Relaxed crystal structures

Ba3Cr2S6 (R-3c), relaxed in HSE06:
{"group": "R-3c", "cell": {"a": 11.871, "c": 12.825}, "sites": [["Ba", "18e", 0.3849, 0, 0.25], ["Cr", "6a", 0, 0, 0.25], ["Cr", "6b", 0, 0, 0], ["S", "36f", 0.0315, 0.1705, 0.3785]]}

Ba17Cr12RhS36 (P1), relaxed in HSE06:
{"group": "P1", "cell": {"a": 11.952, "b": 11.784, "c": 12.814, "alpha": 90.24, "beta": 90.18, "gamma": 120.17}, "sites": [["Rh", "1a", 0.1346, 0.356, 0.5806], ["Ba", "1a", 0.9479, 0.6747, 0.4105], ["Ba", "1a", 0.6714, 0.7211, 0.5832], ["Ba", "1a", 0.3296, 0.2893, 0.4149], ["Ba", "1a", 0.2794, 0.9601, 0.5858], ["Ba", "1a", 0.7282, 0.0749, 0.4368], ["Ba", "1a", 0.7187, 0.6636, 0.914], ["Ba", "1a", 0.6031, -0.0094, 0.7525], ["Ba", "1a", 0.3305, 0.046, 0.9158], ["Ba", "1a", -0.0111, 0.59, 0.7303], ["Ba", "1a", 0.9492, 0.2777, 0.9005], ["Ba", "1a", 0.381, 0.3831, 0.752], ["Ba", "1a", 0.3888, 0.0024, 0.2543], ["Ba", "1a", 0.2851, 0.3315, 0.0819], ["Ba", "1a", 0.0042, 0.3882, 0.2662], ["Ba", "1a", 0.6764, 0.9575, 0.0931], ["Ba", "1a", 0.6158, 0.6177, 0.2503], ["Ba", "1a", 0.0516, 0.7071, 0.0737], ["Cr", "1a", 0.0034, -0.0182, 0.2369], ["Cr", "1a", -0.0057, 0.0003, 0.7547], ["Cr", "1a", 0.0009, -0.0048, 0], ["Cr", "1a", -0.0022, 0.0164, 0.5026], ["Cr", "1a", 0.6581, 0.3353, 0.5818], ["Cr", "1a", 0.6671, 0.3323, 0.0829], ["Cr", "1a", 0.6653, 0.3396, 0.3337], ["Cr", "1a", 0.6601, 0.3273, 0.8316], ["Cr", "1a", 0.3508, 0.6815, 0.9267], ["Cr", "1a", 0.3319, 0.6578, 0.4136], ["Cr", "1a", 0.323, 0.6513, 0.6632], ["Cr", "1a", 0.3374, 0.669, 0.1672], ["S", "1a", 0.0396, 0.2199, 0.4274], ["S", "1a", 0.9781, 0.8358, 0.6154], ["S", "1a", 0.8375, 0.8835, 0.3713], ["S", "1a", 0.1558, 0.1633, 0.6241], ["S", "1a", 0.1415, 0.9872, 0.3785], ["S", "1a", 0.8492, 0.0183, 0.6307], ["S", "1a", 0.8282, 0.3779, 0.4592], ["S", "1a", 0.1481, 0.5675, 0.533], ["S", "1a", 0.5224, 0.1667, 0.4544], ["S", "1a", 0.4507, 0.8327, 0.5455], ["S", "1a", 0.6321, 0.4806, 0.451], ["S", "1a", 0.3783, 0.5301, 0.5435], ["S", "1a", 0.6935, 0.5035, 0.7119], ["S", "1a", 0.6312, 0.1578, 0.9549], ["S", "1a", 0.483, 0.1883, 0.7136], ["S", "1a", 0.8366, 0.4666, 0.9495], ["S", "1a", 0.7846, 0.2872, 0.7063], ["S", "1a", 0.5278, 0.364, 0.956], ["S", "1a", 0.4953, 0.6903, 0.7897], ["S", "1a", 0.8277, 0.9685, 0.8843], ["S", "1a", 0.1697, 0.4573, 0.7508], ["S", "1a", 0.1398, 0.1657, 0.8825], ["S", "1a", 0.2845, 0.7846, 0.789], ["S", "1a", 0.0256, 0.8551, 0.8746], ["S", "1a", 0.3684, 0.8409, 0.0477], ["S", "1a", 0.304, 0.4941, 0.2815], ["S", "1a", 0.1741, 0.5283, 0.0346], ["S", "1a", 0.5046, 0.8071, 0.2915], ["S", "1a", 0.4814, 0.6437, 0.0483], ["S", "1a", 0.195, 0.6999, 0.2878], ["S", "1a", 0.1714, 0.018, 0.1171], ["S", "1a", 0.4963, 0.3021, 0.2087], ["S", "1a", 0.8597, 0.8231, 0.1178], ["S", "1a", 0.8064, 0.5076, 0.2102], ["S", "1a", 0.9806, 0.1372, 0.1329], ["S", "1a", 0.7021, 0.1977, 0.2166]]}

Ba17CdCr12S36 (P1), relaxed in HSE06:
{"group": "P1", "cell": {"a": 11.924, "b": 11.852, "c": 12.825, "alpha": 90.18, "beta": 89.94, "gamma": 120.19}, "sites": [["Cd", "1a", 0.0507, 0.3014, 0.5961], ["Ba", "1a", 0.9492, 0.6735, 0.412], ["Ba", "1a", 0.6671, 0.7208, 0.5836], ["Ba", "1a", 0.3291, 0.2891, 0.4189], ["Ba", "1a", 0.2802, 0.9448, 0.5826], ["Ba", "1a", 0.7228, 0.0673, 0.4296], ["Ba", "1a", 0.7168, 0.661, 0.9142], ["Ba", "1a", 0.606, -0.009, 0.7556], ["Ba", "1a", 0.3301, 0.0473, 0.9129], ["Ba", "1a", -0.0115, 0.5953, 0.7326], ["Ba", "1a", 0.9475, 0.2776, 0.9069], ["Ba", "1a", 0.3748, 0.3781, 0.7466], ["Ba", "1a", 0.3882, 0.0046, 0.2516], ["Ba", "1a", 0.2869, 0.3333, 0.0833], ["Ba", "1a", 0.0044, 0.3897, 0.2638], ["Ba", "1a", 0.6767, 0.957, 0.0921], ["Ba", "1a", 0.6156, 0.6183, 0.254], ["Ba", "1a", 0.0527, 0.7083, 0.0738], ["Cr", "1a", 0.0026, -0.0198, 0.2374], ["Cr", "1a", -0.0009, -0.0043, 0.7519], ["Cr", "1a", 0.0005, -0.005, -0.0007], ["Cr", "1a", -0.0002, 0.0082, 0.5033], ["Cr", "1a", 0.659, 0.3322, 0.583], ["Cr", "1a", 0.6665, 0.3332, 0.0834], ["Cr", "1a", 0.6662, 0.3387, 0.3347], ["Cr", "1a", 0.6602, 0.3268, 0.8319], ["Cr", "1a", 0.3559, 0.6856, 0.9291], ["Cr", "1a", 0.3363, 0.6711, 0.416], ["Cr", "1a", 0.3223, 0.6555, 0.6605], ["Cr", "1a", 0.3388, 0.6711, 0.1669], ["S", "1a", 0.0327, 0.207, 0.4197], ["S", "1a", 0.9652, 0.8275, 0.6176], ["S", "1a", 0.8355, 0.8772, 0.3739], ["S", "1a", 0.1705, 0.131, 0.6262], ["S", "1a", 0.1405, 0.9833, 0.3762], ["S", "1a", 0.8647, 0.0362, 0.6312], ["S", "1a", 0.8319, 0.3751, 0.4595], ["S", "1a", 0.1655, 0.6402, 0.5352], ["S", "1a", 0.5227, 0.1654, 0.4539], ["S", "1a", 0.4734, 0.8395, 0.55], ["S", "1a", 0.632, 0.4773, 0.4541], ["S", "1a", 0.374, 0.5365, 0.5389], ["S", "1a", 0.6906, 0.4997, 0.7121], ["S", "1a", 0.6317, 0.1589, 0.9561], ["S", "1a", 0.487, 0.1876, 0.7132], ["S", "1a", 0.836, 0.4672, 0.9508], ["S", "1a", 0.7887, 0.288, 0.7072], ["S", "1a", 0.5253, 0.3621, 0.9548], ["S", "1a", 0.4885, 0.6804, 0.7897], ["S", "1a", 0.827, 0.9646, 0.8823], ["S", "1a", 0.1549, 0.4537, 0.7424], ["S", "1a", 0.1382, 0.1672, 0.8817], ["S", "1a", 0.2889, 0.7849, 0.7933], ["S", "1a", 0.0283, 0.8552, 0.8758], ["S", "1a", 0.3698, 0.8428, 0.048], ["S", "1a", 0.3047, 0.4995, 0.2844], ["S", "1a", 0.1772, 0.53, 0.0335], ["S", "1a", 0.5064, 0.8116, 0.29], ["S", "1a", 0.4857, 0.6465, 0.0503], ["S", "1a", 0.1951, 0.7014, 0.2828], ["S", "1a", 0.1714, 0.0197, 0.1161], ["S", "1a", 0.4962, 0.3039, 0.2115], ["S", "1a", 0.8599, 0.8233, 0.118], ["S", "1a", 0.8059, 0.5071, 0.2107], ["S", "1a", 0.9793, 0.1357, 0.1327], ["S", "1a", 0.7025, 0.1993, 0.215]]}

Ba17GaCr12S36 (P1), relaxed in HSE06:
{"group": "P1", "cell": {"a": 11.904, "b": 11.863, "c": 12.812, "alpha": 90.2, "beta": 90.09, "gamma": 120.07}, "sites": [["Ga", "1a", 0.0472, 0.2558, 0.5967], ["Ba", "1a", 0.95, 0.6698, 0.4155], ["Ba", "1a", 0.6643, 0.7174, 0.5819], ["Ba", "1a", 0.3349, 0.2919, 0.4187], ["Ba", "1a", 0.2833, 0.9452, 0.5814], ["Ba", "1a", 0.7199, 0.0644, 0.4243], ["Ba", "1a", 0.7162, 0.6615, 0.9144], ["Ba", "1a", 0.6063, -0.0039, 0.7557], ["Ba", "1a", 0.3332, 0.0485, 0.9159], ["Ba", "1a", -0.0038, 0.5975, 0.7363], ["Ba", "1a", 0.9498, 0.282, 0.9095], ["Ba", "1a", 0.3825, 0.388, 0.7506], ["Ba", "1a", 0.389, 0.002, 0.2495], ["Ba", "1a", 0.2832, 0.3322, 0.0843], ["Ba", "1a", 0.0047, 0.3909, 0.2633], ["Ba", "1a", 0.6681, 0.9498, 0.0875], ["Ba", "1a", 0.6136, 0.615, 0.2499], ["Ba", "1a", 0.0528, 0.7083, 0.0772], ["Cr", "1a", 0.001, -0.0237, 0.2375], ["Cr", "1a", -0.002, -0.0059, 0.7587], ["Cr", "1a", 0.0001, -0.0052, 0.0013], ["Cr", "1a", 0, 0.0039, 0.5022], ["Cr", "1a", 0.6619, 0.3334, 0.5832], ["Cr", "1a", 0.6672, 0.3338, 0.0833], ["Cr", "1a", 0.6666, 0.3375, 0.3343], ["Cr", "1a", 0.6622, 0.3292, 0.8319], ["Cr", "1a", 0.333, 0.6642, 0.9154], ["Cr", "1a", 0.3358, 0.6686, 0.4184], ["Cr", "1a", 0.332, 0.6652, 0.6658], ["Cr", "1a", 0.3352, 0.6675, 0.1666], ["S", "1a", 0.0332, 0.2035, 0.4209], ["S", "1a", 0.968, 0.8304, 0.6201], ["S", "1a", 0.8361, 0.8741, 0.3753], ["S", "1a", 0.1683, 0.1392, 0.627], ["S", "1a", 0.1414, 0.9831, 0.3775], ["S", "1a", 0.8671, 0.0378, 0.6312], ["S", "1a", 0.8317, 0.3719, 0.4587], ["S", "1a", 0.1671, 0.6377, 0.5411], ["S", "1a", 0.5237, 0.1654, 0.4539], ["S", "1a", 0.4763, 0.8413, 0.5473], ["S", "1a", 0.6339, 0.4778, 0.4535], ["S", "1a", 0.3699, 0.5328, 0.5454], ["S", "1a", 0.6957, 0.5028, 0.7117], ["S", "1a", 0.6341, 0.1611, 0.9562], ["S", "1a", 0.4878, 0.1915, 0.7122], ["S", "1a", 0.8361, 0.469, 0.9517], ["S", "1a", 0.7939, 0.2921, 0.7093], ["S", "1a", 0.5262, 0.3631, 0.9553], ["S", "1a", 0.5039, 0.6982, 0.7883], ["S", "1a", 0.8295, 0.9668, 0.8825], ["S", "1a", 0.1959, 0.4952, 0.7871], ["S", "1a", 0.1378, 0.1661, 0.8824], ["S", "1a", 0.2957, 0.801, 0.7884], ["S", "1a", 0.0287, 0.8553, 0.8781], ["S", "1a", 0.3667, 0.8372, 0.0457], ["S", "1a", 0.3044, 0.4977, 0.2876], ["S", "1a", 0.1625, 0.5211, 0.0471], ["S", "1a", 0.5071, 0.8084, 0.2891], ["S", "1a", 0.4732, 0.6345, 0.0453], ["S", "1a", 0.1965, 0.7023, 0.2875], ["S", "1a", 0.1707, 0.0188, 0.1178], ["S", "1a", 0.4953, 0.3019, 0.2109], ["S", "1a", 0.8571, 0.8218, 0.1175], ["S", "1a", 0.8062, 0.5065, 0.2119], ["S", "1a", 0.9754, 0.1311, 0.1358], ["S", "1a", 0.7027, 0.1982, 0.2139]]}

Ba17MgCr12S36 (P1), relaxed in r2SCAN:
{"group": "P1", "cell": {"a": 11.967, "b": 11.867, "c": 12.807, "alpha": 90.35, "beta": 89.91, "gamma": 120.23}, "sites": [["Mg", "1a", 0.0561, 0.2757, 0.6025], ["Ba", "1a", 0.9487, 0.674, 0.4115], ["Ba", "1a", 0.6667, 0.7215, 0.5841], ["Ba", "1a", 0.3301, 0.2883, 0.4165], ["Ba", "1a", 0.2788, 0.944, 0.5833], ["Ba", "1a", 0.7237, 0.0689, 0.4307], ["Ba", "1a", 0.718, 0.6604, 0.9147], ["Ba", "1a", 0.6027, -0.0113, 0.7571], ["Ba", "1a", 0.3302, 0.0467, 0.9141], ["Ba", "1a", -0.0122, 0.5897, 0.7296], ["Ba", "1a", 0.948, 0.2777, 0.9074], ["Ba", "1a", 0.378, 0.3802, 0.7487], ["Ba", "1a", 0.3889, 0.004, 0.2519], ["Ba", "1a", 0.2867, 0.3333, 0.0835], ["Ba", "1a", 0.0055, 0.3899, 0.2656], ["Ba", "1a", 0.6772, 0.9564, 0.0925], ["Ba", "1a", 0.6157, 0.6181, 0.2541], ["Ba", "1a", 0.0535, 0.708, 0.0735], ["Cr", "1a", 0.0029, -0.0175, 0.238], ["Cr", "1a", -0.0009, -0.0041, 0.7542], ["Cr", "1a", 0.0009, -0.0052, 0.0001], ["Cr", "1a", -0.0002, 0.0087, 0.5026], ["Cr", "1a", 0.6581, 0.3314, 0.5832], ["Cr", "1a", 0.6669, 0.3329, 0.0838], ["Cr", "1a", 0.6666, 0.339, 0.3354], ["Cr", "1a", 0.6597, 0.3255, 0.8319], ["Cr", "1a", 0.3548, 0.6835, 0.9294], ["Cr", "1a", 0.3368, 0.6707, 0.4161], ["Cr", "1a", 0.3194, 0.6513, 0.6597], ["Cr", "1a", 0.3393, 0.6709, 0.1666], ["S", "1a", 0.0348, 0.2081, 0.4198], ["S", "1a", 0.9651, 0.8287, 0.6185], ["S", "1a", 0.8346, 0.8778, 0.3748], ["S", "1a", 0.1703, 0.1366, 0.6259], ["S", "1a", 0.1398, 0.9816, 0.3768], ["S", "1a", 0.8678, 0.0419, 0.6331], ["S", "1a", 0.8316, 0.3762, 0.461], ["S", "1a", 0.1651, 0.6386, 0.5333], ["S", "1a", 0.5224, 0.1648, 0.4542], ["S", "1a", 0.4722, 0.839, 0.5505], ["S", "1a", 0.6315, 0.4774, 0.4546], ["S", "1a", 0.3736, 0.5346, 0.5381], ["S", "1a", 0.6913, 0.4994, 0.7122], ["S", "1a", 0.6312, 0.1581, 0.9568], ["S", "1a", 0.4849, 0.1864, 0.7138], ["S", "1a", 0.8364, 0.4667, 0.9504], ["S", "1a", 0.7858, 0.2844, 0.7069], ["S", "1a", 0.5258, 0.3621, 0.9555], ["S", "1a", 0.4881, 0.6803, 0.7898], ["S", "1a", 0.8272, 0.9633, 0.8822], ["S", "1a", 0.1517, 0.4453, 0.7372], ["S", "1a", 0.1382, 0.1666, 0.8824], ["S", "1a", 0.2854, 0.7808, 0.7935], ["S", "1a", 0.029, 0.8551, 0.8757], ["S", "1a", 0.3711, 0.8427, 0.0476], ["S", "1a", 0.3051, 0.4995, 0.284], ["S", "1a", 0.1765, 0.5285, 0.0336], ["S", "1a", 0.5072, 0.8117, 0.2903], ["S", "1a", 0.4856, 0.6455, 0.05], ["S", "1a", 0.1959, 0.702, 0.2825], ["S", "1a", 0.1716, 0.0207, 0.1173], ["S", "1a", 0.4967, 0.3032, 0.2113], ["S", "1a", 0.8615, 0.8234, 0.1193], ["S", "1a", 0.8061, 0.5072, 0.2109], ["S", "1a", 0.9791, 0.1366, 0.1324], ["S", "1a", 0.7034, 0.1994, 0.2156]]}

Ba17CdCr12S36 (P1), relaxed in r2SCAN:
{"group": "P1", "cell": {"a": 11.954, "b": 11.885, "c": 12.804, "alpha": 90.16, "beta": 89.93, "gamma": 120.17}, "sites": [["Cd", "1a", 0.0448, 0.3057, 0.5949], ["Ba", "1a", 0.9489, 0.6746, 0.4114], ["Ba", "1a", 0.6673, 0.7222, 0.584], ["Ba", "1a", 0.3288, 0.2886, 0.4196], ["Ba", "1a", 0.2789, 0.9437, 0.5829], ["Ba", "1a", 0.723, 0.0679, 0.4302], ["Ba", "1a", 0.7171, 0.6609, 0.9144], ["Ba", "1a", 0.605, -0.0099, 0.7566], ["Ba", "1a", 0.3301, 0.0475, 0.9127], ["Ba", "1a", -0.0119, 0.5952, 0.7328], ["Ba", "1a", 0.9472, 0.2769, 0.9077], ["Ba", "1a", 0.3747, 0.3783, 0.7463], ["Ba", "1a", 0.3887, 0.0049, 0.2518], ["Ba", "1a", 0.2868, 0.3333, 0.0835], ["Ba", "1a", 0.0049, 0.3906, 0.2631], ["Ba", "1a", 0.6773, 0.9567, 0.0929], ["Ba", "1a", 0.6155, 0.6183, 0.2546], ["Ba", "1a", 0.0536, 0.7088, 0.0734], ["Cr", "1a", 0.0029, -0.0193, 0.237], ["Cr", "1a", -0.0006, -0.0037, 0.752], ["Cr", "1a", 0.0007, -0.0051, -0.0003], ["Cr", "1a", -0.0001, 0.0091, 0.504], ["Cr", "1a", 0.6592, 0.3324, 0.5831], ["Cr", "1a", 0.6665, 0.3333, 0.0836], ["Cr", "1a", 0.6666, 0.3391, 0.3351], ["Cr", "1a", 0.6604, 0.3267, 0.8319], ["Cr", "1a", 0.3557, 0.6851, 0.93], ["Cr", "1a", 0.3363, 0.6709, 0.4163], ["Cr", "1a", 0.3217, 0.6551, 0.6605], ["Cr", "1a", 0.3391, 0.6714, 0.167], ["S", "1a", 0.0329, 0.2079, 0.4202], ["S", "1a", 0.9644, 0.8274, 0.6179], ["S", "1a", 0.8354, 0.8785, 0.3741], ["S", "1a", 0.1707, 0.1306, 0.6265], ["S", "1a", 0.1402, 0.9836, 0.3762], ["S", "1a", 0.8653, 0.0378, 0.632], ["S", "1a", 0.8331, 0.3765, 0.4604], ["S", "1a", 0.1641, 0.6369, 0.5347], ["S", "1a", 0.5231, 0.1656, 0.4544], ["S", "1a", 0.4724, 0.8397, 0.55], ["S", "1a", 0.6318, 0.4772, 0.4546], ["S", "1a", 0.3745, 0.5369, 0.5391], ["S", "1a", 0.6908, 0.4996, 0.712], ["S", "1a", 0.6314, 0.1589, 0.9567], ["S", "1a", 0.4872, 0.1879, 0.713], ["S", "1a", 0.8364, 0.467, 0.9507], ["S", "1a", 0.7889, 0.2871, 0.7066], ["S", "1a", 0.5255, 0.3623, 0.9547], ["S", "1a", 0.4882, 0.6806, 0.7901], ["S", "1a", 0.8266, 0.9639, 0.8828], ["S", "1a", 0.1549, 0.4539, 0.7432], ["S", "1a", 0.1379, 0.1671, 0.8819], ["S", "1a", 0.2878, 0.7842, 0.7935], ["S", "1a", 0.0287, 0.8555, 0.8755], ["S", "1a", 0.3711, 0.8433, 0.0479], ["S", "1a", 0.3044, 0.4996, 0.2848], ["S", "1a", 0.1767, 0.5294, 0.0337], ["S", "1a", 0.5066, 0.8115, 0.2906], ["S", "1a", 0.4857, 0.6461, 0.0506], ["S", "1a", 0.1955, 0.7024, 0.2829], ["S", "1a", 0.172, 0.0202, 0.1162], ["S", "1a", 0.4963, 0.3039, 0.2119], ["S", "1a", 0.8608, 0.823, 0.1185], ["S", "1a", 0.8058, 0.5074, 0.2105], ["S", "1a", 0.9795, 0.1364, 0.1331], ["S", "1a", 0.7032, 0.1998, 0.2154]]}

Ba17MnCr12S36 (P1), relaxed in HSE06:
{"group": "P1", "cell": {"a": 11.934, "b": 11.836, "c": 12.83, "alpha": 90.39, "beta": 89.91, "gamma": 120.23}, "sites": [["Mn", "1a", 0.0546, 0.2704, 0.6045], ["Ba", "1a", 0.9489, 0.6739, 0.4116], ["Ba", "1a", 0.6668, 0.7207, 0.5838], ["Ba", "1a", 0.3295, 0.2897, 0.4167], ["Ba", "1a", 0.2798, 0.9447, 0.5824], ["Ba", "1a", 0.7233, 0.0691, 0.4305], ["Ba", "1a", 0.7171, 0.6601, 0.9141], ["Ba", "1a", 0.6027, -0.0109, 0.7563], ["Ba", "1a", 0.3298, 0.0463, 0.9137], ["Ba", "1a", -0.0125, 0.589, 0.728], ["Ba", "1a", 0.9484, 0.2785, 0.9051], ["Ba", "1a", 0.3768, 0.3796, 0.748], ["Ba", "1a", 0.3884, 0.0043, 0.2515], ["Ba", "1a", 0.2867, 0.3333, 0.0834], ["Ba", "1a", 0.0049, 0.3894, 0.2669], ["Ba", "1a", 0.6766, 0.9572, 0.0921], ["Ba", "1a", 0.6156, 0.6184, 0.2537], ["Ba", "1a", 0.0523, 0.707, 0.0734], ["Cr", "1a", 0.0023, -0.0191, 0.2374], ["Cr", "1a", -0.0014, -0.0041, 0.7557], ["Cr", "1a", 0.0004, -0.0054, 0], ["Cr", "1a", -0.0002, 0.0089, 0.5024], ["Cr", "1a", 0.6575, 0.3314, 0.5828], ["Cr", "1a", 0.6666, 0.3329, 0.0834], ["Cr", "1a", 0.666, 0.3391, 0.3348], ["Cr", "1a", 0.659, 0.3254, 0.8317], ["Cr", "1a", 0.3549, 0.684, 0.9285], ["Cr", "1a", 0.3371, 0.6717, 0.4154], ["Cr", "1a", 0.3197, 0.6517, 0.659], ["Cr", "1a", 0.3389, 0.671, 0.1662], ["S", "1a", 0.034, 0.2084, 0.4224], ["S", "1a", 0.9657, 0.829, 0.6178], ["S", "1a", 0.8353, 0.8781, 0.3745], ["S", "1a", 0.1697, 0.1351, 0.6264], ["S", "1a", 0.14, 0.9833, 0.3766], ["S", "1a", 0.8667, 0.0394, 0.6328], ["S", "1a", 0.8305, 0.3756, 0.46], ["S", "1a", 0.1665, 0.6422, 0.5331], ["S", "1a", 0.5217, 0.165, 0.4534], ["S", "1a", 0.4734, 0.8396, 0.5506], ["S", "1a", 0.6315, 0.4777, 0.4541], ["S", "1a", 0.375, 0.5366, 0.5371], ["S", "1a", 0.6906, 0.4992, 0.7121], ["S", "1a", 0.6311, 0.1581, 0.9561], ["S", "1a", 0.4843, 0.1862, 0.7135], ["S", "1a", 0.8357, 0.4665, 0.9501], ["S", "1a", 0.7851, 0.2847, 0.707], ["S", "1a", 0.5251, 0.3617, 0.9553], ["S", "1a", 0.4873, 0.6794, 0.789], ["S", "1a", 0.8273, 0.9642, 0.8821], ["S", "1a", 0.1503, 0.4434, 0.7336], ["S", "1a", 0.1385, 0.1666, 0.8827], ["S", "1a", 0.2851, 0.7803, 0.7931], ["S", "1a", 0.0278, 0.8545, 0.8758], ["S", "1a", 0.3696, 0.8424, 0.0474], ["S", "1a", 0.3049, 0.4996, 0.2835], ["S", "1a", 0.1769, 0.5289, 0.0329], ["S", "1a", 0.5069, 0.8123, 0.2894], ["S", "1a", 0.4856, 0.6462, 0.0496], ["S", "1a", 0.1954, 0.7017, 0.282], ["S", "1a", 0.171, 0.0195, 0.1166], ["S", "1a", 0.4964, 0.3037, 0.2109], ["S", "1a", 0.8595, 0.823, 0.1181], ["S", "1a", 0.806, 0.5072, 0.2109], ["S", "1a", 0.9792, 0.1359, 0.1326], ["S", "1a", 0.7027, 0.1994, 0.2153]]}

Ba17Cr12SnS36 (P1), relaxed in HSE06:
{"group": "P1", "cell": {"a": 11.879, "b": 11.851, "c": 12.833, "alpha": 89.77, "beta": 90.23, "gamma": 119.96}, "sites": [["Sn", "1a", 0.0468, 0.2915, 0.5894], ["Ba", "1a", 0.9498, 0.6684, 0.4161], ["Ba", "1a", 0.6632, 0.7165, 0.5809], ["Ba", "1a", 0.3341, 0.2886, 0.4183], ["Ba", "1a", 0.2818, 0.9465, 0.5823], ["Ba", "1a", 0.7182, 0.0588, 0.4203], ["Ba", "1a", 0.7161, 0.6632, 0.9135], ["Ba", "1a", 0.6094, -0.0021, 0.7526], ["Ba", "1a", 0.3333, 0.0491, 0.915], ["Ba", "1a", -0.0028, 0.6029, 0.7403], ["Ba", "1a", 0.9493, 0.2824, 0.9131], ["Ba", "1a", 0.3816, 0.3865, 0.7505], ["Ba", "1a", 0.3874, 0.001, 0.25], ["Ba", "1a", 0.2834, 0.3329, 0.0836], ["Ba", "1a", 0.0036, 0.3893, 0.259], ["Ba", "1a", 0.667, 0.9493, 0.0861], ["Ba", "1a", 0.6142, 0.6147, 0.2496], ["Ba", "1a", 0.0525, 0.7103, 0.0777], ["Cr", "1a", 0.0006, -0.0213, 0.2364], ["Cr", "1a", -0.002, -0.0024, 0.7546], ["Cr", "1a", 0, -0.0039, -0.0012], ["Cr", "1a", -0.0008, 0.0036, 0.4996], ["Cr", "1a", 0.6633, 0.3331, 0.5838], ["Cr", "1a", 0.6667, 0.3335, 0.0835], ["Cr", "1a", 0.667, 0.3356, 0.3345], ["Cr", "1a", 0.6628, 0.3305, 0.8327], ["Cr", "1a", 0.3344, 0.6665, 0.9167], ["Cr", "1a", 0.333, 0.6665, 0.4185], ["Cr", "1a", 0.3312, 0.665, 0.6671], ["Cr", "1a", 0.3349, 0.6674, 0.1672], ["S", "1a", 0.0315, 0.1971, 0.4078], ["S", "1a", 0.9673, 0.8309, 0.6193], ["S", "1a", 0.835, 0.8705, 0.3736], ["S", "1a", 0.1676, 0.1404, 0.6235], ["S", "1a", 0.141, 0.98, 0.3763], ["S", "1a", 0.8624, 0.0353, 0.6247], ["S", "1a", 0.8342, 0.3685, 0.4594], ["S", "1a", 0.1643, 0.6352, 0.5429], ["S", "1a", 0.525, 0.1642, 0.4548], ["S", "1a", 0.4729, 0.838, 0.546], ["S", "1a", 0.6347, 0.4758, 0.4534], ["S", "1a", 0.363, 0.5272, 0.5467], ["S", "1a", 0.6958, 0.5032, 0.7113], ["S", "1a", 0.6342, 0.1616, 0.9562], ["S", "1a", 0.4899, 0.1927, 0.712], ["S", "1a", 0.8358, 0.4702, 0.9527], ["S", "1a", 0.7969, 0.2955, 0.7118], ["S", "1a", 0.5258, 0.3635, 0.9551], ["S", "1a", 0.5043, 0.6985, 0.7878], ["S", "1a", 0.8291, 0.9685, 0.8802], ["S", "1a", 0.198, 0.4993, 0.793], ["S", "1a", 0.1378, 0.1679, 0.88], ["S", "1a", 0.2982, 0.8037, 0.7879], ["S", "1a", 0.0289, 0.8575, 0.8762], ["S", "1a", 0.3661, 0.8382, 0.0462], ["S", "1a", 0.3043, 0.497, 0.2879], ["S", "1a", 0.1633, 0.5233, 0.0477], ["S", "1a", 0.5056, 0.8069, 0.2893], ["S", "1a", 0.4739, 0.6358, 0.0459], ["S", "1a", 0.1951, 0.7006, 0.2877], ["S", "1a", 0.1707, 0.0208, 0.1165], ["S", "1a", 0.4957, 0.3018, 0.2117], ["S", "1a", 0.8579, 0.8231, 0.1166], ["S", "1a", 0.8061, 0.5054, 0.2119], ["S", "1a", 0.9738, 0.1318, 0.1307], ["S", "1a", 0.7015, 0.1969, 0.2133]]}
